Relaxed structures from a DFT study of these cases:
- a 2-atom Au cluster on θ-TaN(0001), with a full layer of NH in the places of the next N
- a single Au adatom on θ-TaN(0001), with a full layer of NH in the places of the next N
- a 3-atom Au cluster on θ-TaN(0001), with a full layer of NH in the places of the next N
- a 4-atom Au cluster on θ-TaN(0001), with a full layer of NH in the places of the next N
- a 5-atom Au cluster on θ-TaN(0001), with a full layer of NH in the places of the next N
- a 6-atom Au cluster on θ-TaN(0001), with a full layer of NH in the places of the next N

They can include metastable forms and reference structures, such as a clean host or a free molecule. Learned potentials proposed many of the starting structures, and made any amorphous part.

A slab (Au2H12N48Ta48, net moment 0.5 μB), relaxed in r2SCAN+rVV10 with the first 36 atoms held:
110
Lattice="10.1499 0 0 -5.0749 8.79 0 0 0 29.4" pbc="T T F"
Ta 0 0 2
Ta 5.075 0 2
Ta 2.537 1.465 2
Ta 7.612 1.465 2
Ta 0 2.93 2
Ta 5.075 2.93 2
Ta -2.538 4.395 2
Ta 2.537 4.395 2
Ta 0 5.86 2
Ta 5.075 5.86 2
Ta -2.538 7.325 2
Ta 2.537 7.325 2
N 3.383 0 3.44
N 8.458 0 3.44
N 0.846 1.465 3.44
N 5.921 1.465 3.44
N -1.692 2.93 3.44
N 3.383 2.93 3.44
N 0.846 4.395 3.44
N 5.921 4.395 3.44
N -1.692 5.86 3.44
N 3.383 5.86 3.44
N -4.229 7.325 3.44
N 0.846 7.325 3.44
Ta 0 0 4.88
Ta 5.075 0 4.88
Ta 2.537 1.465 4.88
Ta 7.612 1.465 4.88
Ta 0 2.93 4.88
Ta 5.075 2.93 4.88
Ta -2.538 4.395 4.88
Ta 2.537 4.395 4.88
Ta 0 5.86 4.88
Ta 5.075 5.86 4.88
Ta -2.538 7.325 4.88
Ta 2.537 7.325 4.88
N 3.382 0 6.314
N 8.458 0 6.316
N 0.845 1.465 6.315
N 5.921 1.466 6.314
N -1.692 2.931 6.315
N 3.383 2.93 6.316
N 0.846 4.394 6.315
N 5.921 4.396 6.316
N -1.692 5.86 6.316
N 3.383 5.859 6.315
N 0.846 7.324 6.314
N 5.92 7.325 6.316
Ta 5.075 0.001 7.765
Ta 10.149 0 7.771
Ta 2.536 1.465 7.77
Ta 7.614 1.466 7.769
Ta 0 2.929 7.771
Ta 5.075 2.932 7.769
Ta -2.538 4.395 7.771
Ta 2.538 4.394 7.771
Ta 0.001 5.858 7.766
Ta 5.074 5.86 7.772
Ta -2.54 7.325 7.767
Ta 2.538 7.324 7.769
N 3.388 0.003 9.17
N 0.845 1.468 9.177
N 5.916 1.458 9.163
N -1.687 2.934 9.177
N 3.383 2.926 9.173
N 0.843 4.389 9.172
N 5.921 4.402 9.178
N -1.693 5.859 9.165
N 3.386 5.861 9.177
N 0.846 7.331 9.169
N 5.917 7.32 9.174
N 3.38 8.789 9.172
Ta 5.087 0.021 10.631
Ta 2.547 1.474 10.64
Ta 7.618 1.457 10.639
Ta 0.005 2.929 10.645
Ta 5.064 2.931 10.639
Ta -2.527 4.414 10.649
Ta 2.544 4.375 10.642
Ta -0.005 5.842 10.63
Ta 5.071 5.864 10.647
Ta -2.551 7.312 10.632
Ta 2.541 7.338 10.638
Ta 5.054 8.786 10.642
N 5.935 1.49 11.849
N 0.832 7.311 11.843
N -1.695 8.769 11.848
N 8.453 0.006 11.865
N 0.85 1.447 11.868
N 3.39 2.929 11.866
N 8.449 2.932 11.869
N 0.854 4.409 11.863
N 5.927 4.388 11.869
N -1.677 5.884 11.855
N 3.363 5.856 11.869
N -4.221 7.339 11.864
H 8.411 0.016 12.877
H 0.869 1.429 12.88
H 5.89 1.407 12.888
H 3.42 2.9 12.878
H 8.413 2.925 12.882
H 5.936 4.352 12.882
H 0.832 4.483 12.874
H 3.324 5.868 12.881
H -1.607 5.995 12.879
H 0.754 7.325 12.862
H -4.149 7.359 12.875
H -1.639 8.708 12.866
Au -0.904 7.125 14.806
Au 5.426 0.549 14.853

A slab (Au2H12N48Ta48, net moment 0.2 μB), relaxed in RPBE with the first 36 atoms held:
110
Lattice="10.1499 0 0 -5.0749 8.79 0 0 0 29.4" pbc="T T F"
Ta 0 0 2
Ta 5.075 0 2
Ta 2.537 1.465 2
Ta 7.612 1.465 2
Ta 0 2.93 2
Ta 5.075 2.93 2
Ta -2.538 4.395 2
Ta 2.537 4.395 2
Ta 0 5.86 2
Ta 5.075 5.86 2
Ta -2.538 7.325 2
Ta 2.537 7.325 2
N 3.383 0 3.44
N 8.458 0 3.44
N 0.846 1.465 3.44
N 5.921 1.465 3.44
N -1.692 2.93 3.44
N 3.383 2.93 3.44
N 0.846 4.395 3.44
N 5.921 4.395 3.44
N -1.692 5.86 3.44
N 3.383 5.86 3.44
N -4.229 7.325 3.44
N 0.846 7.325 3.44
Ta 0 0 4.88
Ta 5.075 0 4.88
Ta 2.537 1.465 4.88
Ta 7.612 1.465 4.88
Ta 0 2.93 4.88
Ta 5.075 2.93 4.88
Ta -2.538 4.395 4.88
Ta 2.537 4.395 4.88
Ta 0 5.86 4.88
Ta 5.075 5.86 4.88
Ta -2.538 7.325 4.88
Ta 2.537 7.325 4.88
N 3.382 0 6.335
N 8.458 0 6.335
N 0.845 1.465 6.336
N 5.921 1.466 6.335
N -1.692 2.931 6.336
N 3.383 2.93 6.336
N 0.846 4.394 6.336
N 5.921 4.396 6.336
N -1.692 5.86 6.335
N 3.383 5.86 6.335
N 0.846 7.324 6.335
N 5.92 7.325 6.336
Ta -0.001 0 7.815
Ta 5.075 0 7.812
Ta 2.537 1.465 7.814
Ta 7.613 1.466 7.814
Ta 0 2.93 7.815
Ta 5.075 2.931 7.814
Ta -2.538 4.395 7.815
Ta 2.537 4.395 7.815
Ta 0 5.859 7.814
Ta 5.075 5.86 7.815
Ta -2.539 7.325 7.814
Ta 2.538 7.325 7.814
N 3.384 0 9.239
N 8.456 -0.001 9.239
N 0.846 1.464 9.241
N 5.92 1.463 9.236
N -1.692 2.931 9.24
N 3.383 2.928 9.24
N 0.846 4.395 9.24
N 5.921 4.395 9.24
N -1.691 5.861 9.24
N 3.382 5.86 9.241
N -4.23 7.325 9.24
N 0.844 7.326 9.238
Ta 5.076 0.001 10.718
Ta 2.537 1.464 10.727
Ta 7.611 1.466 10.725
Ta 0 2.93 10.728
Ta 5.076 2.929 10.726
Ta -2.537 4.397 10.73
Ta 2.537 4.393 10.727
Ta 0 5.859 10.723
Ta 5.074 5.86 10.729
Ta -2.539 7.325 10.725
Ta 2.537 7.325 10.726
Ta 5.073 8.789 10.727
N 8.458 0.003 11.978
N 0.844 1.464 11.982
N 5.922 1.468 11.971
N -1.691 2.929 11.982
N 3.385 2.931 11.98
N 0.847 4.396 11.98
N 5.92 4.395 11.982
N -1.689 5.864 11.981
N 3.382 5.858 11.982
N -4.23 7.326 11.981
N 0.844 7.323 11.972
N -1.692 8.787 11.974
H 8.434 0.01 12.996
H 5.911 1.438 13.002
H 0.851 1.463 13
H 3.402 2.918 12.998
H 8.445 2.917 13
H 0.845 4.411 12.998
H 5.917 4.379 13
H -1.671 5.887 13
H 3.366 5.869 13
H -4.219 7.331 12.999
H 0.812 7.35 12.992
H -1.647 8.776 12.993
Au 5.842 1.141 15.535
Au -0.291 7.585 15.72

A slab (Au2H12N48Ta48, net moment 0.7 μB), relaxed in r2SCAN+rVV10 with the first 36 atoms held:
110
Lattice="10.1499 0 0 -5.0749 8.79 0 0 0 29.4" pbc="T T F"
Ta 0 0 2
Ta 5.075 0 2
Ta 2.537 1.465 2
Ta 7.612 1.465 2
Ta 0 2.93 2
Ta 5.075 2.93 2
Ta -2.538 4.395 2
Ta 2.537 4.395 2
Ta 0 5.86 2
Ta 5.075 5.86 2
Ta -2.538 7.325 2
Ta 2.537 7.325 2
N 3.383 0 3.44
N 8.458 0 3.44
N 0.846 1.465 3.44
N 5.921 1.465 3.44
N -1.692 2.93 3.44
N 3.383 2.93 3.44
N 0.846 4.395 3.44
N 5.921 4.395 3.44
N -1.692 5.86 3.44
N 3.383 5.86 3.44
N -4.229 7.325 3.44
N 0.846 7.325 3.44
Ta 0 0 4.88
Ta 5.075 0 4.88
Ta 2.537 1.465 4.88
Ta 7.612 1.465 4.88
Ta 0 2.93 4.88
Ta 5.075 2.93 4.88
Ta -2.538 4.395 4.88
Ta 2.537 4.395 4.88
Ta 0 5.86 4.88
Ta 5.075 5.86 4.88
Ta -2.538 7.325 4.88
Ta 2.537 7.325 4.88
N 3.383 0 6.315
N 8.458 0.001 6.316
N 0.846 1.465 6.315
N 5.921 1.466 6.316
N -1.692 2.93 6.316
N 3.384 2.929 6.315
N 0.844 4.395 6.313
N 5.921 4.395 6.316
N -1.692 5.859 6.316
N 3.384 5.861 6.314
N -4.229 7.325 6.316
N 0.845 7.326 6.314
Ta 5.075 0.002 7.77
Ta 2.537 1.464 7.768
Ta 7.61 1.465 7.77
Ta 0 2.929 7.768
Ta 5.073 2.933 7.77
Ta -2.536 4.396 7.771
Ta 2.537 4.397 7.765
Ta 0.003 5.861 7.768
Ta 5.074 5.859 7.774
Ta -2.536 7.323 7.768
Ta 2.536 7.324 7.77
Ta 5.074 8.787 7.769
N 3.388 0.003 9.171
N 0.843 1.462 9.173
N 5.915 1.467 9.175
N -1.688 2.933 9.175
N 3.38 2.93 9.171
N 0.848 4.39 9.17
N 5.915 4.409 9.185
N -1.687 5.856 9.171
N 3.386 5.86 9.178
N 0.85 7.329 9.176
N 5.916 7.313 9.176
N 3.381 8.786 9.172
Ta 5.071 0.011 10.643
Ta 2.542 1.483 10.639
Ta 7.597 1.454 10.638
Ta 0.012 2.941 10.638
Ta 5.051 2.942 10.641
Ta -2.518 4.407 10.642
Ta 2.534 4.386 10.62
Ta 0.017 5.858 10.639
Ta -2.515 7.307 10.626
Ta 2.531 7.323 10.643
Ta 5.061 8.764 10.637
Ta 5.063 5.85 10.661
N -4.179 7.363 11.844
N 3.366 0.001 11.862
N 8.464 0.033 11.854
N 0.835 1.447 11.861
N 5.927 1.481 11.867
N 3.378 2.931 11.871
N 8.456 2.913 11.863
N 0.846 4.394 11.877
N 5.949 4.374 11.871
N -1.686 5.865 11.866
N 0.834 7.335 11.872
N 3.375 5.914 11.98
H 2.778 5.288 12.559
H 8.507 0.021 12.869
H 0.815 1.403 12.873
H 5.959 1.499 12.878
H 3.401 2.908 12.883
H 8.436 2.896 12.875
H 0.777 4.344 12.886
H 5.941 4.391 12.885
H -1.729 5.888 12.877
H 0.861 7.339 12.885
H -4.136 7.42 12.86
H -1.741 8.769 12.874
Au 4.136 6.405 13.927
Au 5.133 7.096 16.096

A slab (Au2H12N48Ta48), relaxed in RPBE with the first 36 atoms held:
110
Lattice="10.1499 0 0 -5.0749 8.79 0 0 0 29.4" pbc="T T F"
Ta 0 0 2
Ta 5.075 0 2
Ta 2.537 1.465 2
Ta 7.612 1.465 2
Ta 0 2.93 2
Ta 5.075 2.93 2
Ta -2.538 4.395 2
Ta 2.537 4.395 2
Ta 0 5.86 2
Ta 5.075 5.86 2
Ta -2.538 7.325 2
Ta 2.537 7.325 2
N 3.383 0 3.44
N 8.458 0 3.44
N 0.846 1.465 3.44
N 5.921 1.465 3.44
N -1.692 2.93 3.44
N 3.383 2.93 3.44
N 0.846 4.395 3.44
N 5.921 4.395 3.44
N -1.692 5.86 3.44
N 3.383 5.86 3.44
N -4.229 7.325 3.44
N 0.846 7.325 3.44
Ta 0 0 4.88
Ta 5.075 0 4.88
Ta 2.537 1.465 4.88
Ta 7.612 1.465 4.88
Ta 0 2.93 4.88
Ta 5.075 2.93 4.88
Ta -2.538 4.395 4.88
Ta 2.537 4.395 4.88
Ta 0 5.86 4.88
Ta 5.075 5.86 4.88
Ta -2.538 7.325 4.88
Ta 2.537 7.325 4.88
N 3.384 0 6.335
N 8.458 0 6.336
N 0.846 1.465 6.335
N 5.92 1.465 6.335
N -1.692 2.93 6.335
N 3.384 2.929 6.335
N 0.845 4.395 6.335
N 5.921 4.395 6.336
N -1.692 5.86 6.336
N 3.383 5.86 6.336
N -4.229 7.325 6.336
N 0.845 7.325 6.336
Ta 5.075 0.001 7.815
Ta 2.537 1.464 7.813
Ta 7.611 1.466 7.814
Ta 0 2.929 7.813
Ta 5.075 2.931 7.813
Ta -2.537 4.396 7.815
Ta 2.538 4.396 7.811
Ta 0.001 5.861 7.814
Ta 5.075 5.86 7.818
Ta -2.537 7.324 7.814
Ta 2.537 7.326 7.816
Ta 5.074 8.788 7.813
N 3.382 0 9.238
N 0.844 1.46 9.237
N 5.918 1.47 9.24
N -1.69 2.931 9.238
N 3.38 2.932 9.238
N 0.85 4.393 9.238
N 5.917 4.404 9.248
N -1.685 5.86 9.241
N 3.384 5.86 9.242
N 0.851 7.326 9.243
N 5.916 7.318 9.242
N 3.382 8.786 9.239
Ta 5.074 0.003 10.728
Ta 2.537 1.466 10.724
Ta 7.611 1.469 10.723
Ta 0.004 2.929 10.722
Ta 5.071 2.936 10.725
Ta -2.533 4.396 10.728
Ta 2.539 4.386 10.712
Ta 5.061 5.85 10.745
Ta 0.012 5.859 10.729
Ta -2.532 7.321 10.722
Ta 2.535 7.323 10.737
Ta 5.071 8.782 10.722
N 3.383 0.001 11.978
N 8.457 0.024 11.969
N 0.847 1.465 11.975
N 5.923 1.464 11.98
N -1.686 2.93 11.978
N 3.382 2.926 11.982
N 0.847 4.392 11.989
N 5.934 4.383 11.982
N -1.692 5.86 11.98
N -4.204 7.34 11.966
N 0.835 7.33 11.985
N 3.4 5.927 12.117
H 2.82 5.247 12.666
H 0.838 1.445 12.993
H 5.931 1.469 12.998
H 3.391 2.913 13
H 8.455 2.923 12.996
H 0.795 4.359 13.006
H 5.91 4.408 12.999
H -1.7 5.872 12.998
H 0.866 7.329 13.003
H 5.915 7.331 12.987
H -1.704 8.78 12.996
H 3.395 8.773 12.988
Au 3.893 6.384 14.263
Au 4.425 6.907 16.686

A slab (Au3H12N48Ta48), relaxed in PBEsol with the first 36 atoms held:
111
Lattice="10.1499 0 0 -5.0749 8.79 0 0 0 29.4" pbc="T T F"
Ta 0 0 2
Ta 5.075 0 2
Ta 2.537 1.465 2
Ta 7.612 1.465 2
Ta 0 2.93 2
Ta 5.075 2.93 2
Ta -2.538 4.395 2
Ta 2.537 4.395 2
Ta 0 5.86 2
Ta 5.075 5.86 2
Ta -2.538 7.325 2
Ta 2.537 7.325 2
N 3.383 0 3.44
N 8.458 0 3.44
N 0.846 1.465 3.44
N 5.921 1.465 3.44
N -1.692 2.93 3.44
N 3.383 2.93 3.44
N 0.846 4.395 3.44
N 5.921 4.395 3.44
N -1.692 5.86 3.44
N 3.383 5.86 3.44
N -4.229 7.325 3.44
N 0.846 7.325 3.44
Ta 0 0 4.88
Ta 5.075 0 4.88
Ta 2.537 1.465 4.88
Ta 7.612 1.465 4.88
Ta 0 2.93 4.88
Ta 5.075 2.93 4.88
Ta -2.538 4.395 4.88
Ta 2.537 4.395 4.88
Ta 0 5.86 4.88
Ta 5.075 5.86 4.88
Ta -2.538 7.325 4.88
Ta 2.537 7.325 4.88
N 3.383 0 6.309
N 8.458 0 6.309
N 0.845 1.466 6.309
N 5.922 1.463 6.308
N -1.691 2.93 6.31
N 3.382 2.93 6.307
N 0.844 4.395 6.309
N 5.923 4.395 6.306
N -1.691 5.86 6.31
N 3.382 5.86 6.307
N -4.228 7.327 6.308
N 0.845 7.324 6.309
Ta 0 0.002 7.758
Ta 2.536 1.466 7.757
Ta 7.613 1.465 7.76
Ta -0.001 2.931 7.761
Ta 5.076 2.929 7.752
Ta -2.536 4.395 7.758
Ta 2.535 4.395 7.757
Ta -0.001 5.859 7.761
Ta 5.076 5.861 7.752
Ta -2.537 7.326 7.76
Ta 2.536 7.325 7.757
Ta 0 8.788 7.758
N 5.922 1.464 9.15
N 3.384 2.931 9.149
N 5.921 4.395 9.144
N 3.384 5.859 9.149
N -4.228 7.326 9.15
N 3.382 0.002 9.157
N 0.846 1.467 9.156
N 8.454 2.928 9.16
N 0.848 4.395 9.159
N -1.696 5.862 9.16
N 0.845 7.323 9.156
N 3.382 8.788 9.157
Ta 0 0.004 10.613
Ta 2.535 1.472 10.612
Ta 7.61 1.457 10.626
Ta -0.004 2.933 10.619
Ta 5.081 2.928 10.597
Ta -2.538 4.395 10.618
Ta 2.539 4.395 10.618
Ta -0.005 5.857 10.619
Ta 5.082 5.862 10.597
Ta -2.54 7.332 10.626
Ta 2.535 7.317 10.612
Ta 0 8.786 10.614
N 3.388 0.013 11.84
N 0.845 1.467 11.838
N 5.911 1.462 11.826
N 3.394 2.929 11.823
N 8.455 2.928 11.844
N 0.845 4.395 11.841
N 5.915 4.394 11.814
N -1.694 5.861 11.843
N 3.394 5.86 11.823
N 0.845 7.322 11.838
N 5.91 7.328 11.826
N 3.389 8.775 11.839
H 3.414 0.089 12.863
H 0.873 1.441 12.859
H 5.783 1.55 12.862
H 3.521 2.902 12.855
H 8.417 2.923 12.864
H 0.899 4.394 12.861
H 5.778 4.395 12.852
H -1.732 5.864 12.864
H 3.519 5.889 12.855
H 5.78 7.247 12.862
H 0.875 7.346 12.859
H 3.419 8.692 12.863
Au 4.694 1.901 14.839
Au 4.69 4.431 14.816
Au 4.668 6.961 14.837

A slab (Au3H12N48Ta48), relaxed in PBEsol with the first 36 atoms held:
111
Lattice="10.1499 0 0 -5.0749 8.79 0 0 0 29.4" pbc="T T F"
Ta 0 0 2
Ta 5.075 0 2
Ta 2.537 1.465 2
Ta 7.612 1.465 2
Ta 0 2.93 2
Ta 5.075 2.93 2
Ta -2.538 4.395 2
Ta 2.537 4.395 2
Ta 0 5.86 2
Ta 5.075 5.86 2
Ta -2.538 7.325 2
Ta 2.537 7.325 2
N 3.383 0 3.44
N 8.458 0 3.44
N 0.846 1.465 3.44
N 5.921 1.465 3.44
N -1.692 2.93 3.44
N 3.383 2.93 3.44
N 0.846 4.395 3.44
N 5.921 4.395 3.44
N -1.692 5.86 3.44
N 3.383 5.86 3.44
N -4.229 7.325 3.44
N 0.846 7.325 3.44
Ta 0 0 4.88
Ta 5.075 0 4.88
Ta 2.537 1.465 4.88
Ta 7.612 1.465 4.88
Ta 0 2.93 4.88
Ta 5.075 2.93 4.88
Ta -2.538 4.395 4.88
Ta 2.537 4.395 4.88
Ta 0 5.86 4.88
Ta 5.075 5.86 4.88
Ta -2.538 7.325 4.88
Ta 2.537 7.325 4.88
N 3.383 -0.001 6.309
N 8.459 0.001 6.309
N 0.846 1.464 6.309
N 5.922 1.464 6.308
N -1.693 2.93 6.309
N 3.383 2.928 6.307
N 0.844 4.394 6.307
N 5.921 4.396 6.308
N -1.694 5.861 6.308
N 3.383 5.861 6.307
N -4.229 7.327 6.309
N 0.846 7.326 6.307
Ta 0 0.001 7.761
Ta 5.076 0 7.758
Ta 2.537 1.463 7.759
Ta 7.614 1.465 7.761
Ta -0.001 2.929 7.758
Ta 5.076 2.929 7.755
Ta -2.539 4.396 7.76
Ta 2.537 4.394 7.752
Ta -0.002 5.86 7.753
Ta 5.075 5.862 7.757
Ta -2.539 7.326 7.76
Ta 2.539 7.327 7.757
N 3.384 2.929 9.147
N 0.846 4.395 9.145
N 3.381 5.858 9.149
N 0.847 7.323 9.149
N 3.386 -0.001 9.16
N 8.457 0 9.158
N 0.848 1.468 9.158
N 5.922 1.463 9.154
N -1.694 2.935 9.161
N 5.918 4.397 9.153
N -1.693 5.859 9.154
N -4.229 7.325 9.158
Ta 0.002 0.005 10.619
Ta 2.541 1.463 10.619
Ta 7.616 1.467 10.62
Ta -0.002 2.931 10.617
Ta 5.077 2.927 10.602
Ta 2.535 4.387 10.601
Ta 7.602 4.402 10.628
Ta -0.003 5.858 10.597
Ta 5.071 5.864 10.614
Ta -2.539 7.326 10.622
Ta 2.538 7.325 10.616
Ta 0.009 8.785 10.619
N 8.461 0 11.841
N 0.847 1.467 11.841
N 5.918 1.47 11.837
N -1.692 2.934 11.845
N 3.389 2.933 11.82
N 0.844 4.401 11.816
N 5.902 4.393 11.832
N -1.684 5.864 11.837
N 3.378 5.853 11.822
N 0.847 7.313 11.825
N 5.916 7.328 11.84
N -1.684 8.787 11.843
H 0.897 4.51 12.85
H 3.416 0.001 12.865
H 0.869 1.506 12.861
H 5.863 1.509 12.858
H -1.681 2.968 12.866
H 3.463 3.047 12.854
H 5.752 4.354 12.863
H 3.309 5.751 12.857
H -1.526 5.852 12.86
H 0.79 7.172 12.86
H 5.904 7.278 12.86
H 3.354 8.746 12.86
Au 4.567 3.764 14.843
Au 2.338 4.961 14.802
Au 0.112 6.166 14.828

A slab (Au3H12N48Ta48), relaxed in PBEsol with the first 36 atoms held:
111
Lattice="10.1499 0 0 -5.0749 8.79 0 0 0 29.4" pbc="T T F"
Ta 0 0 2
Ta 5.075 0 2
Ta 2.537 1.465 2
Ta 7.612 1.465 2
Ta 0 2.93 2
Ta 5.075 2.93 2
Ta -2.538 4.395 2
Ta 2.537 4.395 2
Ta 0 5.86 2
Ta 5.075 5.86 2
Ta -2.538 7.325 2
Ta 2.537 7.325 2
N 3.383 0 3.44
N 8.458 0 3.44
N 0.846 1.465 3.44
N 5.921 1.465 3.44
N -1.692 2.93 3.44
N 3.383 2.93 3.44
N 0.846 4.395 3.44
N 5.921 4.395 3.44
N -1.692 5.86 3.44
N 3.383 5.86 3.44
N -4.229 7.325 3.44
N 0.846 7.325 3.44
Ta 0 0 4.88
Ta 5.075 0 4.88
Ta 2.537 1.465 4.88
Ta 7.612 1.465 4.88
Ta 0 2.93 4.88
Ta 5.075 2.93 4.88
Ta -2.538 4.395 4.88
Ta 2.537 4.395 4.88
Ta 0 5.86 4.88
Ta 5.075 5.86 4.88
Ta -2.538 7.325 4.88
Ta 2.537 7.325 4.88
N 3.383 0 6.308
N 8.458 0.001 6.307
N 0.846 1.466 6.307
N 5.921 1.465 6.309
N -1.692 2.929 6.308
N 3.383 2.929 6.309
N 0.846 4.395 6.308
N 5.92 4.395 6.31
N -1.692 5.86 6.309
N 3.384 5.859 6.309
N -4.229 7.324 6.31
N 0.844 7.326 6.307
Ta 5.072 0 7.757
Ta 10.148 0 7.755
Ta 2.537 1.463 7.758
Ta 7.61 1.467 7.757
Ta 0.001 2.931 7.756
Ta 5.075 2.929 7.761
Ta 2.541 4.395 7.758
Ta 7.611 4.394 7.758
Ta 0.002 5.86 7.756
Ta 5.075 5.858 7.766
Ta -2.54 7.322 7.757
Ta 2.538 7.326 7.753
N 8.454 0.008 9.143
N 0.843 1.468 9.151
N 5.919 1.468 9.159
N -1.693 2.933 9.157
N 3.385 2.928 9.155
N 0.854 4.396 9.156
N 5.919 4.402 9.173
N -1.69 5.855 9.156
N 3.402 5.863 9.166
N 0.844 7.327 9.15
N 5.907 7.309 9.17
N -1.697 8.783 9.157
Ta 10.131 0.007 10.601
Ta 2.53 1.458 10.616
Ta 7.606 1.475 10.635
Ta 0.002 2.935 10.609
Ta 5.064 2.922 10.62
Ta -2.524 4.407 10.605
Ta 2.551 4.387 10.613
Ta 0.007 5.86 10.615
Ta -2.54 7.311 10.613
Ta 2.541 7.346 10.593
Ta -0.005 8.787 10.613
Ta 5.087 5.854 10.657
N 3.385 0.002 11.841
N 0.842 1.466 11.836
N 5.915 1.451 11.849
N 3.366 2.914 11.84
N 0.843 4.394 11.84
N -1.678 5.862 11.842
N 3.296 5.875 11.828
N 0.848 7.325 11.834
N -4.202 7.399 11.836
N 3.385 8.783 11.839
N -1.685 2.932 11.858
N 5.918 4.31 11.967
H 6.668 3.864 12.546
H 3.141 6.009 12.841
H 0.826 1.433 12.857
H 5.907 1.44 12.871
H -1.59 2.888 12.876
H 3.391 2.955 12.862
H 0.859 4.397 12.861
H -1.697 5.875 12.864
H 0.895 7.334 12.855
H -4.235 7.535 12.857
H 3.457 8.636 12.895
H -1.7 8.787 12.862
Au 5.256 5.324 13.688
Au 4.06 7.492 14.687
Au 5.043 5.555 16.231

A slab (Au3H12N48Ta48), relaxed in PBEsol with the first 36 atoms held:
111
Lattice="10.1499 0 0 -5.0749 8.79 0 0 0 29.4" pbc="T T F"
Ta 0 0 2
Ta 5.075 0 2
Ta 2.537 1.465 2
Ta 7.612 1.465 2
Ta 0 2.93 2
Ta 5.075 2.93 2
Ta -2.538 4.395 2
Ta 2.537 4.395 2
Ta 0 5.86 2
Ta 5.075 5.86 2
Ta -2.538 7.325 2
Ta 2.537 7.325 2
N 3.383 0 3.44
N 8.458 0 3.44
N 0.846 1.465 3.44
N 5.921 1.465 3.44
N -1.692 2.93 3.44
N 3.383 2.93 3.44
N 0.846 4.395 3.44
N 5.921 4.395 3.44
N -1.692 5.86 3.44
N 3.383 5.86 3.44
N -4.229 7.325 3.44
N 0.846 7.325 3.44
Ta 0 0 4.88
Ta 5.075 0 4.88
Ta 2.537 1.465 4.88
Ta 7.612 1.465 4.88
Ta 0 2.93 4.88
Ta 5.075 2.93 4.88
Ta -2.538 4.395 4.88
Ta 2.537 4.395 4.88
Ta 0 5.86 4.88
Ta 5.075 5.86 4.88
Ta -2.538 7.325 4.88
Ta 2.537 7.325 4.88
N 3.383 0 6.309
N 8.457 0 6.309
N 0.847 1.466 6.308
N 5.92 1.465 6.31
N -1.692 2.93 6.308
N 3.383 2.931 6.308
N 0.846 4.395 6.309
N 5.921 4.395 6.308
N -1.693 5.86 6.309
N 3.382 5.861 6.31
N -4.228 7.325 6.308
N 0.846 7.326 6.31
Ta 5.074 0 7.761
Ta 2.538 1.467 7.757
Ta 7.61 1.462 7.758
Ta -0.001 2.928 7.757
Ta 5.073 2.932 7.758
Ta -2.537 4.394 7.756
Ta 2.536 4.398 7.758
Ta 0 5.862 7.758
Ta 5.076 5.862 7.755
Ta -2.535 7.325 7.758
Ta 2.536 7.326 7.766
Ta -5.074 8.789 7.754
N -4.22 7.324 9.144
N 3.386 -0.001 9.16
N 0.848 1.465 9.151
N 5.918 1.464 9.156
N 3.38 2.939 9.157
N 8.454 2.921 9.157
N 0.84 4.396 9.156
N 5.924 4.396 9.152
N -1.688 5.859 9.158
N 3.376 5.88 9.171
N 0.853 7.322 9.175
N 3.376 8.772 9.167
Ta 5.074 0.014 10.619
Ta 2.538 1.471 10.613
Ta 7.598 1.457 10.614
Ta -0.004 2.922 10.616
Ta 5.071 2.94 10.617
Ta -2.535 4.39 10.61
Ta 2.525 4.404 10.614
Ta 0.004 5.841 10.607
Ta 5.091 5.873 10.601
Ta -2.525 7.326 10.636
Ta -5.058 8.776 10.595
Ta 2.526 7.319 10.657
N 8.514 0.068 11.829
N 0.845 1.464 11.835
N 5.914 1.488 11.841
N -1.691 2.933 11.841
N 3.383 2.926 11.843
N 0.84 4.38 11.842
N 5.923 4.396 11.837
N 3.435 5.798 11.837
N 5.913 7.326 11.84
N 3.373 0.011 11.85
N -1.695 5.852 11.858
N 0.769 7.366 11.965
H 0.001 6.986 12.563
H 8.707 0.136 12.842
H 3.363 0.028 12.872
H 0.828 1.419 12.856
H 5.935 1.448 12.862
H 3.381 2.939 12.863
H 8.452 2.911 12.862
H 0.859 4.39 12.864
H 5.902 4.426 12.858
H -1.775 5.787 12.876
H 3.578 5.754 12.857
H 5.746 7.337 12.894
Au 1.991 7.42 13.679
Au 4.453 7.385 14.702
Au 2.266 7.466 16.227
